Relaxed point defects in Si18C20Al5N4P (Pm)

Each is one defect in a periodic cell, named by the atoms that it adds and removes. Nearby atoms may have rearranged, and its site needn't be the most stable one. Unless it was free, the lattice is the bulk crystal's, which may come from another functional.

One interstitial Si atom (Al20C80N16P4Si73, charge +3, atomic moments summing to 0.5 μB), loosely relaxed in r2SCAN:
193
Lattice="10.6781 -6.1667 0.0023 10.6781 6.1667 0.0023 -0.0074 0 15.1273" pbc="T T T"
Si 3.468 0 1.306
C 8.034 -4.563 1.866
C 10.702 -3.096 1.885
C 16.064 -3.047 1.889
C 2.727 -1.558 1.874
C 8.03 -1.608 1.864
C 13.384 -1.637 1.865
C 5.204 0 1.866
C 10.596 -0.001 1.862
C 15.929 0 1.864
C 21.224 0 1.855
C 2.727 1.557 1.874
C 8.03 1.608 1.864
C 13.384 1.636 1.865
C 16.064 3.046 1.889
C 10.702 3.096 1.885
C 8.033 4.563 1.866
Si 9.75 -4.614 2.467
Si 7.161 -3.096 2.48
Si 12.447 -3.064 2.491
Si 9.778 -1.539 2.462
Si 15.116 -1.522 2.473
Al 7.158 -0.001 2.497
Al 12.455 -0.001 2.482
Al 17.793 0 2.491
Si 9.778 1.538 2.462
Si 15.115 1.521 2.473
Si 7.161 3.095 2.48
Si 12.447 3.063 2.491
Si 9.75 4.613 2.467
Si 4.53 -1.687 2.577
Si 4.531 1.686 2.577
Al 1.561 -0.001 2.663
N 9.792 -4.624 4.276
N 7.111 -3.085 4.295
N 12.45 -3.098 4.292
N 4.459 -1.558 4.311
N 9.787 -1.546 4.27
N 15.127 -1.544 4.277
N 9.788 1.545 4.27
N 15.127 1.543 4.277
N 4.459 1.557 4.312
N 7.111 3.084 4.295
N 12.45 3.097 4.292
N 9.792 4.623 4.276
N 7.115 -0.001 4.384
N 12.47 -0.001 4.383
N 17.805 -0.001 4.392
N 1.777 -0.001 4.463
Al 11.543 -4.618 5.019
Al 8.896 -3.083 4.959
Al 14.226 -3.054 4.987
Al 6.258 -1.537 5.001
Al 11.561 -1.52 4.965
Al 16.909 -1.523 4.972
Al 3.569 -0.001 5.003
Al 8.908 -0.001 4.962
Al 14.241 -0.001 4.97
Al 19.575 -0.001 4.97
Al 6.258 1.536 5.001
Al 11.561 1.518 4.965
Al 16.909 1.521 4.971
Al 8.896 3.082 4.959
Al 14.226 3.053 4.987
Al 11.543 4.617 5.018
C 8.868 -3.083 6.942
C 8.868 3.081 6.942
C 11.534 -4.672 7.004
C 14.205 -3.082 6.952
C 6.2 -1.495 6.993
C 11.537 -1.496 6.978
C 16.876 -1.494 6.984
C 3.635 -0.001 6.99
C 8.97 -0.001 6.975
C 14.308 -0.001 6.98
C 19.647 -0.001 6.983
C 6.201 1.494 6.993
C 11.537 1.494 6.978
C 16.876 1.492 6.984
C 14.206 3.08 6.952
C 11.534 4.67 7.004
Si 8.015 -4.626 7.585
Si 10.634 -3.08 7.595
Si 15.979 -3.079 7.593
Si 2.676 -1.545 7.59
Si 8.02 -1.542 7.587
Si 13.352 -1.538 7.587
P 5.344 -0.001 7.58
P 10.676 -0.001 7.568
P 16.014 -0.001 7.575
P 21.347 -0.001 7.586
Si 2.676 1.543 7.59
Si 8.02 1.539 7.587
Si 13.352 1.535 7.587
Si 10.634 3.077 7.595
Si 15.979 3.077 7.594
Si 8.015 4.624 7.585
C 5.335 -0.002 9.412
C 10.672 -0.002 9.405
C 16.011 -0.001 9.414
C 10.669 6.165 9.417
C 8.003 -4.625 9.472
C 10.664 -3.081 9.476
C 16.005 -3.083 9.475
C 8.007 -1.544 9.47
C 13.34 -1.542 9.471
C 2.664 1.542 9.471
C 8.007 1.541 9.47
C 13.34 1.539 9.471
C 10.664 3.078 9.476
C 16.005 3.08 9.475
C 8.003 4.622 9.472
C 13.342 4.622 9.473
Si 11.564 -4.615 10.077
Si 8.891 -3.085 10.1
Si 14.23 -3.08 10.091
Si 6.232 -1.555 10.074
Si 11.565 -1.548 10.079
Si 16.907 -1.55 10.086
Si 3.542 -0.001 10.076
Si 8.884 -0.001 10.083
Si 14.219 -0.001 10.089
Si 19.555 -0.001 10.093
Si 11.564 1.545 10.079
Si 16.907 1.548 10.086
Si 6.232 1.552 10.074
Si 8.891 3.082 10.1
Si 14.231 3.078 10.091
Si 11.564 4.612 10.077
C 11.555 -4.626 11.957
C 8.89 -3.083 11.975
C 14.226 -3.078 11.969
C 6.228 -1.536 11.954
C 11.554 -1.528 11.958
C 16.897 -1.535 11.966
C 3.561 -0.001 11.959
C 8.905 -0.001 11.963
C 14.236 -0.001 11.97
C 19.575 -0.001 11.973
C 6.228 1.534 11.953
C 11.554 1.526 11.958
C 16.897 1.533 11.966
C 8.89 3.081 11.975
C 14.226 3.076 11.969
C 11.555 4.624 11.957
Si 9.777 -4.624 12.595
Si 7.112 -3.089 12.587
Si 12.441 -3.07 12.559
Si 4.452 -1.554 12.551
Si 9.781 -1.544 12.597
Si 15.123 -1.539 12.596
Si 1.766 -0.001 12.554
Si 7.129 -0.001 12.575
Si 12.454 -0.001 12.604
Si 17.792 -0.001 12.608
Si 9.782 1.542 12.597
Si 15.123 1.538 12.596
Si 4.452 1.552 12.551
Si 7.113 3.087 12.587
Si 12.44 3.068 12.559
Si 9.777 4.622 12.595
C 12.429 -3.053 14.447
C 4.462 -1.57 14.445
C 4.463 1.569 14.444
C 12.428 3.051 14.447
C 9.78 -4.62 14.476
C 7.112 -3.085 14.468
C 9.783 -1.545 14.478
C 15.12 -1.542 14.478
C 1.746 -0.001 14.465
C 7.142 -0.001 14.477
C 12.453 -0.001 14.501
C 17.791 -0.001 14.5
C 9.783 1.543 14.478
C 15.12 1.54 14.479
C 7.112 3.083 14.468
C 9.78 4.619 14.476
Si 13.324 -4.554 14.969
Si 5.378 0 14.991
Si 13.324 4.553 14.969
Si 8.003 -4.619 15.125
Si 10.66 -3.081 15.104
Si 16.031 -3.059 15.098
Si 8.015 -1.563 15.12
Si 13.348 -1.541 15.12
Si 10.658 -0.001 15.122
Si 16.002 -0.001 15.123
Si 21.309 -0.001 15.113
Si 13.348 1.539 15.12
Si 8.015 1.562 15.12
Si 10.66 3.079 15.104
Si 16.031 3.058 15.098
Si 8.003 4.617 15.125

One interstitial P atom (Al20C80N16P5Si72, charge +5), loosely relaxed in r2SCAN:
193
Lattice="10.6781 -6.1667 0.0023 10.6781 6.1667 0.0023 -0.0074 0 15.1273" pbc="T T T"
Si 8.01 -4.604 0.02
Si 5.358 -3.082 0.003
Si 10.591 -3.084 0.028
Si 8.01 -1.562 0.019
Si 5.379 -0.089 0.037
Si 10.645 0.02 0.018
Si 16.06 0.094 0.042
Si 8.04 1.544 0.023
Si 13.347 1.584 0.022
Si 10.682 3.083 0.002
Si 8.041 4.622 0.024
Si 13.347 4.582 0.022
Si 10.644 6.145 0.018
Si 13.261 -1.385 0.147
Si 2.581 1.383 0.145
Si 5.52 3.084 0.121
C 8.04 -4.558 1.871
C 13.374 -4.566 1.917
C 5.365 -3.083 1.892
C 10.711 -3.083 1.886
C 8.04 -1.608 1.871
C 13.374 -1.601 1.917
C 5.25 0.009 1.855
C 10.596 0.002 1.869
C 15.929 -0.008 1.858
C 21.274 -0.002 1.871
C 8.041 1.607 1.875
C 13.378 1.608 1.873
C 5.372 3.084 1.933
C 10.702 3.083 1.895
C 8.04 4.56 1.875
C 13.377 4.558 1.873
Si 9.772 -4.636 2.477
Si 7.139 -3.083 2.487
Si 12.457 -3.083 2.514
Si 4.429 -1.555 2.475
Si 9.772 -1.53 2.477
Si 15.127 -1.532 2.503
Al 1.758 -0.036 2.533
Al 7.131 0.001 2.504
Al 12.437 0.035 2.535
Al 17.81 -0.001 2.507
Si 4.448 1.532 2.5
Si 9.781 1.549 2.477
Si 15.107 1.556 2.477
Si 7.175 3.083 2.515
Si 12.469 3.083 2.487
Si 9.781 4.617 2.477
N 9.792 -4.62 4.275
N 7.109 -3.083 4.297
N 12.446 -3.083 4.304
N 4.452 -1.54 4.272
N 9.792 -1.547 4.275
N 15.131 -1.543 4.284
N 4.453 1.543 4.281
N 9.79 1.544 4.279
N 15.13 1.54 4.274
N 7.114 3.083 4.31
N 12.448 3.083 4.298
N 9.791 4.622 4.279
N 1.788 -0.003 4.409
N 7.125 0 4.394
N 12.466 0.002 4.411
N 17.803 0 4.397
Al 11.561 -4.645 4.977
Al 8.892 -3.084 4.954
Al 14.234 -3.083 4.963
Al 6.229 -1.529 4.965
Al 11.561 -1.522 4.977
Al 16.914 -1.526 4.977
Al 3.563 -0.007 4.971
Al 8.904 0.001 4.961
Al 14.242 0.007 4.973
Al 19.583 -0.002 4.964
Al 6.236 1.524 4.975
Al 11.563 1.534 4.975
Al 16.907 1.529 4.967
Al 8.905 3.083 4.962
Al 14.233 3.083 4.952
Al 11.563 4.632 4.975
C 8.868 -3.084 6.942
C 8.871 3.083 6.945
C 14.209 3.083 6.94
C 11.537 -4.676 6.993
C 14.208 -3.083 6.952
C 6.197 -1.493 6.982
C 11.537 -1.492 6.994
C 16.877 -1.495 6.993
C 3.63 -0.001 6.987
C 8.97 -0.001 6.978
C 14.309 0 6.99
C 19.648 0 6.981
C 6.199 1.493 6.991
C 11.536 1.496 6.987
C 16.875 1.493 6.985
C 11.536 4.669 6.987
Si 8.016 -4.627 7.575
Si 10.633 -3.084 7.577
Si 15.981 -3.085 7.572
Si 8.015 -1.542 7.574
Si 13.352 -1.537 7.566
P 5.339 -0.005 7.563
P 10.673 0.007 7.564
P 16.018 0.004 7.566
Si 2.674 1.536 7.563
Si 8.023 1.541 7.573
Si 13.351 1.546 7.573
Si 10.637 3.082 7.586
Si 15.976 3.083 7.581
Si 8.022 4.624 7.572
Si 13.351 4.619 7.573
P 10.673 6.158 7.563
C 5.334 -0.003 9.41
C 10.669 0.006 9.408
C 16.012 0.001 9.413
C 10.669 6.159 9.408
C 8.004 -4.625 9.469
C 10.663 -3.084 9.472
C 16.006 -3.085 9.492
C 8.004 -1.544 9.469
C 13.34 -1.541 9.489
C 2.662 1.538 9.486
C 8.01 1.543 9.466
C 13.337 1.548 9.467
C 10.664 3.082 9.476
C 16.004 3.082 9.474
C 8.01 4.622 9.466
C 13.337 4.617 9.466
Si 11.545 -4.628 10.046
Si 14.228 -3.084 9.989
Si 11.545 -1.54 10.046
Si 16.925 -1.539 10.048
Si 3.542 -0.024 10.049
Si 6.247 1.537 10.046
Si 8.885 -3.084 10.088
Si 6.232 -1.557 10.072
Si 8.879 -0.003 10.077
Si 14.22 0.022 10.052
Si 19.557 0.001 10.078
Si 11.563 1.554 10.075
Si 16.91 1.556 10.075
Si 8.896 3.082 10.09
Si 14.232 3.083 10.086
Si 11.563 4.61 10.075
C 11.534 -4.661 11.944
C 11.534 -1.508 11.944
C 16.932 -1.528 11.947
C 3.546 -0.036 11.949
C 6.254 1.527 11.944
C 8.888 -3.084 11.974
C 6.22 -1.538 11.961
C 8.899 0.004 11.966
C 14.225 0.034 11.953
C 19.577 -0.005 11.968
C 11.556 1.537 11.963
C 16.899 1.536 11.964
C 8.892 3.082 11.974
C 14.223 3.082 11.971
C 11.555 4.628 11.962
C 14.225 -3.086 12.094
Si 12.263 -3.084 12.463
Si 15.211 -1.388 12.477
Si 4.533 1.386 12.472
Si 9.75 -4.632 12.593
Si 7.11 -3.084 12.592
Si 4.453 -1.576 12.591
Si 9.75 -1.536 12.593
Si 1.761 -0.024 12.594
Si 7.136 -0.024 12.598
Si 12.44 0.022 12.598
Si 17.815 0.023 12.6
Si 9.783 1.544 12.602
Si 15.132 1.575 12.593
Si 7.135 3.083 12.585
Si 12.445 3.083 12.594
Si 9.782 4.621 12.602
P 14.214 -3.086 13.862
C 12.551 -3.083 14.424
C 15.062 -1.656 14.435
C 4.386 1.65 14.433
C 9.797 -4.626 14.471
C 7.109 -3.084 14.469
C 4.435 -1.538 14.469
C 9.797 -1.542 14.472
C 1.757 -0.034 14.486
C 7.109 0.013 14.488
C 12.436 0.033 14.49
C 17.787 -0.014 14.491
C 9.783 1.546 14.477
C 15.114 1.538 14.471
C 7.141 3.083 14.465
C 12.443 3.082 14.468
C 9.783 4.619 14.476

One interstitial P atom (Al20C80N16P5Si72, charge +4, atomic moments summing to 0.4 μB), loosely relaxed in r2SCAN:
193
Lattice="10.6781 -6.1667 0.0023 10.6781 6.1667 0.0023 -0.0074 0 15.1273" pbc="T T T"
Si 8.009 -4.608 0.02
Si 5.353 -3.084 0.003
Si 10.583 -3.081 0.008
Si 8.009 -1.56 0.02
Si 5.382 -0.081 0.017
Si 10.638 0.019 0.016
Si 21.318 -0.02 0.018
Si 16.056 0.078 0.019
Si 8.044 1.54 0.021
Si 13.345 1.582 0.02
Si 8.043 4.623 0.021
Si 13.347 4.584 0.02
Si 13.254 -1.396 0.129
Si 2.581 1.396 0.127
Si 5.523 3.079 0.103
C 5.25 0.007 1.848
C 15.928 -0.009 1.85
C 8.037 -4.56 1.874
C 13.371 -4.566 1.91
C 5.363 -3.084 1.894
C 10.705 -3.083 1.881
C 8.037 -1.608 1.874
C 13.37 -1.602 1.909
C 10.594 0.001 1.87
C 21.272 -0.002 1.872
C 8.041 1.607 1.876
C 13.376 1.608 1.874
C 5.372 3.082 1.923
C 10.702 3.083 1.895
C 8.041 4.559 1.876
C 13.376 4.558 1.874
Si 9.771 -4.633 2.473
Si 7.138 -3.084 2.484
Si 12.455 -3.084 2.503
Si 4.431 -1.552 2.469
Si 9.771 -1.535 2.473
Si 15.123 -1.534 2.489
Al 1.76 -0.031 2.526
Al 7.127 0.001 2.499
Al 12.438 0.029 2.528
Al 17.805 -0.002 2.501
Si 4.445 1.531 2.488
Si 9.78 1.548 2.475
Si 15.108 1.551 2.471
Si 7.17 3.082 2.508
Si 12.47 3.083 2.484
Si 9.78 4.618 2.475
N 9.791 -4.62 4.275
N 7.108 -3.084 4.298
N 12.445 -3.084 4.3
N 4.452 -1.54 4.271
N 9.791 -1.547 4.275
N 15.13 -1.545 4.277
N 4.452 1.543 4.276
N 9.79 1.543 4.279
N 15.13 1.539 4.273
N 7.113 3.082 4.307
N 12.448 3.083 4.298
N 9.79 4.622 4.279
N 1.787 -0.003 4.407
N 7.125 0 4.394
N 12.465 0.002 4.409
N 17.802 -0.001 4.395
Al 14.234 3.083 4.949
Al 11.561 -4.644 4.973
Al 8.892 -3.084 4.952
Al 14.233 -3.084 4.958
Al 6.228 -1.529 4.963
Al 11.561 -1.524 4.973
Al 16.911 -1.526 4.972
Al 3.563 -0.005 4.967
Al 8.904 -0.001 4.959
Al 14.241 0.004 4.969
Al 19.582 -0.001 4.961
Al 6.233 1.525 4.971
Al 11.563 1.533 4.972
Al 16.906 1.528 4.965
Al 8.903 3.083 4.958
Al 11.563 4.633 4.972
C 8.869 -3.084 6.942
C 8.871 3.083 6.943
C 14.209 3.083 6.938
C 11.539 -4.674 6.992
C 14.207 -3.083 6.951
C 6.198 -1.493 6.981
C 11.538 -1.494 6.992
C 16.876 -1.496 6.991
C 3.631 0.001 6.986
C 8.971 -0.001 6.978
C 14.309 -0.002 6.988
C 19.65 0.001 6.979
C 6.198 1.495 6.99
C 11.536 1.495 6.985
C 16.876 1.493 6.984
C 11.536 4.671 6.985
Si 8.016 -4.627 7.576
Si 10.633 -3.084 7.581
Si 15.979 -3.084 7.579
Si 2.673 -1.546 7.571
Si 8.016 -1.541 7.576
Si 13.353 -1.54 7.574
P 5.339 -0.004 7.564
P 10.675 0.005 7.565
P 16.018 0.003 7.566
Si 2.676 1.539 7.573
Si 8.022 1.541 7.573
Si 13.351 1.545 7.573
Si 10.638 3.083 7.585
Si 15.977 3.083 7.582
Si 8.022 4.625 7.572
P 10.675 6.161 7.565
C 5.335 -0.003 9.411
C 10.671 0.005 9.408
C 16.013 0.001 9.413
C 10.671 6.16 9.409
C 8.004 -4.626 9.47
C 10.663 -3.084 9.474
C 16.007 -3.084 9.495
C 8.004 -1.543 9.47
C 13.342 -1.543 9.494
C 2.664 1.542 9.493
C 8.012 1.543 9.464
C 13.338 1.547 9.466
C 10.666 3.083 9.474
C 16.003 3.082 9.473
C 8.011 4.622 9.464
C 13.339 4.619 9.466
Si 14.232 -3.083 10.036
Si 11.548 -4.626 10.056
Si 8.885 -3.084 10.093
Si 6.232 -1.557 10.076
Si 11.547 -1.541 10.056
Si 16.926 -1.54 10.054
Si 3.543 -0.021 10.058
Si 8.88 -0.001 10.08
Si 14.22 0.02 10.059
Si 19.559 0 10.082
Si 6.248 1.538 10.052
Si 11.564 1.555 10.078
Si 16.91 1.556 10.078
Si 8.898 3.083 10.092
Si 14.231 3.083 10.089
Si 11.565 4.611 10.078
C 11.528 -4.662 11.949
C 11.526 -1.503 11.948
C 16.94 -1.526 11.947
C 6.264 1.524 11.945
C 8.886 -3.084 11.975
C 6.22 -1.538 11.963
C 3.55 -0.035 11.954
C 8.899 0.004 11.966
C 14.226 0.035 11.955
C 19.578 -0.004 11.968
C 11.557 1.537 11.963
C 16.898 1.536 11.965
C 8.895 3.083 11.972
C 14.224 3.083 11.971
C 11.558 4.63 11.963
C 14.23 -3.082 12.091
Si 12.241 -3.081 12.499
Si 15.225 -1.377 12.497
Si 4.551 1.376 12.499
Si 9.751 -4.632 12.6
Si 7.109 -3.084 12.596
Si 4.452 -1.574 12.597
Si 9.75 -1.534 12.6
Si 1.762 -0.019 12.602
Si 7.139 -0.024 12.603
Si 12.438 0.019 12.603
Si 17.816 0.022 12.604
Si 9.783 1.545 12.603
Si 15.13 1.573 12.598
Si 7.136 3.082 12.588
Si 12.446 3.083 12.595
Si 9.783 4.621 12.602
P 14.237 -3.08 13.855
C 12.527 -3.083 14.429
C 15.08 -1.624 14.437
C 4.404 1.622 14.437
C 9.782 -4.633 14.475
C 7.106 -3.085 14.472
C 4.434 -1.545 14.472
C 9.781 -1.534 14.475
C 1.75 -0.037 14.492
C 7.12 0.007 14.491
C 12.426 0.037 14.493
C 17.796 -0.011 14.493
C 9.783 1.548 14.476
C 15.111 1.543 14.474
C 7.154 3.081 14.466
C 12.443 3.083 14.469
C 9.783 4.618 14.476
Si 10.675 3.083 15.126

N in place of one Al atom (Al19C80N17P4Si72, charge +2), loosely relaxed in r2SCAN:
192
Lattice="10.6781 -6.1667 0.0023 10.6781 6.1667 0.0023 -0.0074 0 15.1273" pbc="T T T"
Si 8.017 -4.624 0.001
Si 8.013 -1.554 0.007
Si 5.334 -0.002 0.003
Si 10.668 -0.002 0.004
Si 8.013 1.551 0.007
Si 8.017 4.621 0.001
C 8.082 -4.589 1.87
C 5.335 -3.066 1.893
C 10.695 -3.073 1.898
C 13.383 -1.685 1.871
C 8.041 -1.61 1.874
C 2.544 -1.362 1.949
C 0.214 -0.001 1.941
C 5.262 -0.001 1.871
C 10.602 -0.001 1.871
C 15.92 -0.001 1.871
C 8.041 1.608 1.874
C 13.383 1.683 1.871
C 5.335 3.063 1.893
C 10.695 3.071 1.898
C 8.082 4.586 1.87
C 2.543 1.359 1.95
N 1.78 -0.001 2.445
Si 9.825 -4.602 2.484
Si 7.149 -3.085 2.475
Si 12.432 -3.126 2.5
Si 15.117 -1.555 2.473
Si 4.43 -1.5 2.485
Si 9.774 -1.533 2.469
Al 7.128 -0.002 2.492
Al 12.465 -0.001 2.474
Al 17.792 -0.001 2.494
Si 4.43 1.498 2.485
Si 9.773 1.531 2.469
Si 15.117 1.552 2.473
Si 7.149 3.082 2.475
Si 12.432 3.124 2.5
Si 9.825 4.599 2.484
N 1.78 -0.001 4.06
N 9.786 -4.627 4.277
N 7.108 -3.089 4.293
N 12.449 -3.089 4.302
N 4.443 -1.55 4.277
N 9.79 -1.545 4.28
N 15.129 -1.547 4.281
N 4.443 1.547 4.277
N 9.79 1.542 4.28
N 15.129 1.544 4.281
N 7.108 3.086 4.294
N 12.449 3.086 4.301
N 9.786 4.624 4.277
N 7.126 -0.001 4.395
N 12.478 -0.001 4.379
N 17.801 -0.001 4.395
Al 11.555 -4.629 4.902
Al 3.578 -0.002 4.901
Al 11.555 4.626 4.903
Al 8.889 -3.077 4.955
Al 14.237 -3.073 4.963
Al 6.235 -1.532 4.964
Al 11.566 -1.517 4.963
Al 16.904 -1.527 4.97
Al 8.902 -0.002 4.968
Al 14.247 -0.002 4.965
Al 19.567 -0.002 4.968
Al 6.235 1.529 4.965
Al 11.566 1.514 4.963
Al 16.904 1.524 4.97
Al 8.889 3.074 4.955
Al 14.237 3.07 4.963
C 11.553 -4.695 6.931
C 8.869 -3.086 6.94
C 14.209 -3.083 6.943
C 3.613 -0.002 6.938
C 8.869 3.083 6.94
C 14.209 3.079 6.943
C 11.553 4.692 6.931
C 6.198 -1.498 6.978
C 11.541 -1.492 6.978
C 16.878 -1.495 6.986
C 8.971 -0.002 6.985
C 14.312 -0.002 6.982
C 19.649 -0.002 6.977
C 6.198 1.495 6.978
C 11.541 1.489 6.978
C 16.878 1.492 6.987
Si 8.016 -4.627 7.585
Si 10.641 -3.083 7.568
Si 15.978 -3.083 7.592
Si 2.68 -1.544 7.567
Si 8.016 -1.543 7.587
Si 13.357 -1.54 7.586
P -0.001 -0.002 7.551
P 5.338 -0.002 7.554
P 10.677 -0.002 7.576
P 16.017 -0.002 7.578
Si 2.68 1.54 7.568
Si 8.017 1.539 7.587
Si 13.357 1.537 7.586
Si 10.641 3.079 7.568
Si 15.978 3.079 7.592
Si 8.016 4.624 7.585
C -0.002 -0.002 9.394
C 5.328 -0.002 9.401
C 10.674 -0.002 9.419
C 16.012 -0.002 9.418
C 10.669 -3.09 9.46
C 16.004 -3.085 9.478
C 8.003 -1.546 9.477
C 13.343 -1.545 9.474
C 2.664 1.539 9.457
C 8.003 1.542 9.477
C 13.343 1.541 9.474
C 18.683 1.54 9.475
C 10.669 3.085 9.46
C 16.004 3.081 9.477
C 8.004 4.622 9.473
C 13.342 4.623 9.459
Si 11.568 -4.618 10.074
Si 8.894 -3.089 10.103
Si 14.23 -3.086 10.101
Si 6.225 -1.554 10.089
Si 11.57 -1.555 10.089
Si 16.907 -1.552 10.091
Si 3.542 -0.002 10.078
Si 8.88 -0.002 10.097
Si 14.22 -0.002 10.095
Si 19.56 -0.002 10.091
Si 6.225 1.55 10.088
Si 16.907 1.548 10.091
Si 11.57 1.551 10.089
Si 8.894 3.085 10.103
Si 14.23 3.082 10.101
Si 11.568 4.614 10.074
C 11.557 -4.633 11.956
C 8.893 -3.088 11.985
C 14.227 -3.087 11.98
C 6.215 -1.536 11.975
C 11.559 -1.54 11.975
C 16.898 -1.537 11.97
C 3.562 -0.002 11.961
C 8.898 -0.002 11.978
C 14.238 -0.002 11.975
C 19.579 -0.002 11.976
C 6.215 1.532 11.975
C 11.559 1.536 11.975
C 16.898 1.533 11.969
C 8.893 3.085 11.986
C 14.227 3.084 11.981
C 11.557 4.63 11.955
Si 9.786 -4.631 12.606
Si 7.109 -3.088 12.601
Si 12.449 -3.091 12.597
Si 4.437 -1.545 12.606
Si 9.782 -1.545 12.609
Si 15.122 -1.544 12.604
Si 1.776 -0.002 12.566
Si 7.113 -0.002 12.615
Si 12.457 -0.002 12.617
Si 17.791 -0.002 12.612
Si 4.437 1.542 12.606
Si 9.783 1.542 12.609
Si 15.122 1.541 12.604
Si 7.109 3.084 12.601
Si 12.449 3.088 12.597
Si 9.786 4.627 12.606
C 1.777 -0.001 14.449
C 9.795 -4.636 14.504
C 7.107 -3.088 14.483
C 12.445 -3.101 14.491
C 4.428 -1.542 14.505
C 9.783 -1.546 14.486
C 15.121 -1.548 14.481
C 7.111 -0.002 14.506
C 12.458 -0.002 14.516
C 17.79 -0.002 14.502
C 4.428 1.539 14.505
C 9.783 1.543 14.486
C 15.121 1.545 14.481
C 7.107 3.085 14.483
C 12.445 3.098 14.491
C 9.795 4.632 14.504
Si 10.671 -3.079 15.12
Si 13.35 -1.568 15.127
Si 2.639 -1.513 15.107
Si 0.036 -0.002 15.102
Si 15.995 -0.002 15.126
Si 2.639 1.51 15.107
Si 13.35 1.565 15.126
Si 5.332 3.084 15.113
Si 10.672 3.076 15.12
Si 16.01 3.08 15.115
